Relaxed crystal structures

PdAsSe (P213), relaxed in PBEsol:
{"group": "P2_13", "cell": {"a": 6.077}, "sites": [["Pd", "4a", 0.2443, 0.2443, 0.2443], ["As", "4a", 0.632, 0.632, 0.632], ["Se", "4a", 0.865, 0.865, 0.865]]}

WBSe (R-3m), relaxed in r2SCAN+rVV10:
{"group": "R-3m", "cell": {"a": 3.205, "c": 29.015}, "sites": [["W", "6c", 0, 0, 0.0498], ["B", "6c", 0, 0, 0.3305], ["Se", "6c", 0, 0, 0.2219]]}
